Relaxed structures: TiPt2Al4

Biaxial strain was applied to TiPt2Al4 in the (11-20) plane. Positive strain is tensile. Indices refer to the conventional cell of the ordered crystal (R-3m). The atoms and the rest of the lattice relaxed, so that the only stress is the imposed one.

TiPt2Al4 (R-3m), spin-polarized, relaxed in PBEsol (VASP):
{"group": "R-3m", "cell": {"a": 4.273, "c": 20.727}, "sites": [["Al", "6c", 0, 0, 0.1313], ["Al", "6c", 0, 0, 0.3894], ["Pt", "6c", 0, 0, 0.2532], ["Ti", "3a", 0, 0, 0]]}

TiPt2Al4 (R-3m), -1.5% biaxial strain in the (11-20) plane, spin-polarized, relaxed in r2SCAN (VASP):
{"group": "C2/m", "cell": {"a": 7.294, "b": 4.342, "c": 7.275, "beta": 109.53}, "sites": [["Al", "4i", 0.1095, 0.5, 0.8321], ["Al", "4i", 0.1348, 0, 0.3941], ["Pt", "4i", 0.249, 0, 0.759], ["Ti", "2a", 0, 0, 0]]}

TiPt2Al4 (R-3m), -1.5% biaxial strain in the (11-20) plane, spin-polarized, relaxed in PBEsol (VASP):
{"group": "C2/m", "cell": {"a": 7.29, "b": 4.326, "c": 7.226, "beta": 109.65}, "sites": [["Al", "4i", 0.1093, 0.5, 0.8315], ["Al", "4i", 0.1342, 0, 0.3935], ["Pt", "4i", 0.2496, 0.5, 0.239], ["Ti", "2a", 0, 0, 0]]}

TiPt2Al4 (R-3m), -0.75% biaxial strain in the (11-20) plane, spin-polarized, relaxed in r2SCAN (VASP):
{"group": "C2/m", "cell": {"a": 7.35, "b": 4.309, "c": 7.33, "beta": 109.53}, "sites": [["Al", "4i", 0.1117, 0.5, 0.8315], ["Al", "4i", 0.1319, 0, 0.3941], ["Pt", "4i", 0.2476, 0.5, 0.2423], ["Ti", "2a", 0, 0, 0]]}

TiPt2Al4 (R-3m), -0.75% biaxial strain in the (11-20) plane, spin-polarized, relaxed in PBEsol (VASP):
{"group": "C2/m", "cell": {"a": 7.346, "b": 4.299, "c": 7.281, "beta": 109.65}, "sites": [["Al", "4i", 0.11, 0.5, 0.8317], ["Al", "4i", 0.1326, 0, 0.3936], ["Pt", "4i", 0.2482, 0.5, 0.2397], ["Ti", "2a", 0, 0, 0]]}

TiPt2Al4 (R-3m), +0.75% biaxial strain in the (11-20) plane, spin-polarized, relaxed in r2SCAN (VASP):
{"group": "C2/m", "cell": {"a": 7.461, "b": 4.246, "c": 7.441, "beta": 109.53}, "sites": [["Al", "4i", 0.1088, 0.5, 0.8311], ["Al", "4i", 0.1315, 0, 0.3946], ["Pt", "4i", 0.2484, 0.5, 0.2439], ["Ti", "2a", 0, 0, 0]]}

TiPt2Al4 (R-3m), +0.75% biaxial strain in the (11-20) plane, spin-polarized, relaxed in PBEsol (VASP):
{"group": "C2/m", "cell": {"a": 7.457, "b": 4.248, "c": 7.391, "beta": 109.65}, "sites": [["Al", "4i", 0.1111, 0.5, 0.832], ["Al", "4i", 0.13, 0, 0.3939], ["Pt", "4i", 0.2455, 0.5, 0.2411], ["Ti", "2a", 0, 0, 0]]}

TiPt2Al4 (R-3m), +1.5% biaxial strain in the (11-20) plane, spin-polarized, relaxed in r2SCAN (VASP):
{"group": "C2/m", "cell": {"a": 7.517, "b": 4.221, "c": 7.496, "beta": 109.53}, "sites": [["Al", "4i", 0.1091, 0.5, 0.8312], ["Al", "4i", 0.1305, 0, 0.3949], ["Pt", "4i", 0.2473, 0.5, 0.2444], ["Ti", "2a", 0, 0, 0]]}

TiPt2Al4 (R-3m), +1.5% biaxial strain in the (11-20) plane, spin-polarized, relaxed in PBEsol (VASP):
{"group": "C2/m", "cell": {"a": 7.512, "b": 4.223, "c": 7.446, "beta": 109.65}, "sites": [["Al", "4i", 0.1116, 0.5, 0.832], ["Al", "4i", 0.129, 0, 0.3942], ["Pt", "4i", 0.2443, 0.5, 0.2418], ["Ti", "2a", 0, 0, 0]]}

TiPt2Al4 (R-3m), +1.5% biaxial strain in the (11-20) plane, other dimensions held, spin-polarized, relaxed in r2SCAN (VASP):
{"group": "C2/m", "cell": {"a": 7.517, "b": 4.276, "c": 7.496, "beta": 109.53}, "sites": [["Al", "4i", 0.1087, 0.5, 0.8312], ["Al", "4i", 0.1316, 0, 0.3945], ["Pt", "4i", 0.2487, 0.5, 0.2442], ["Ti", "2a", 0, 0, 0]]}

TiPt2Al4 (R-3m), +1.5% biaxial strain in the (11-20) plane, other dimensions held, spin-polarized, relaxed in PBEsol (VASP):
{"group": "C2/m", "cell": {"a": 7.512, "b": 4.273, "c": 7.446, "beta": 109.65}, "sites": [["Al", "4i", 0.1113, 0.5, 0.8322], ["Al", "4i", 0.1299, 0, 0.3938], ["Pt", "4i", 0.2454, 0.5, 0.2415], ["Ti", "2a", 0, 0, 0]]}
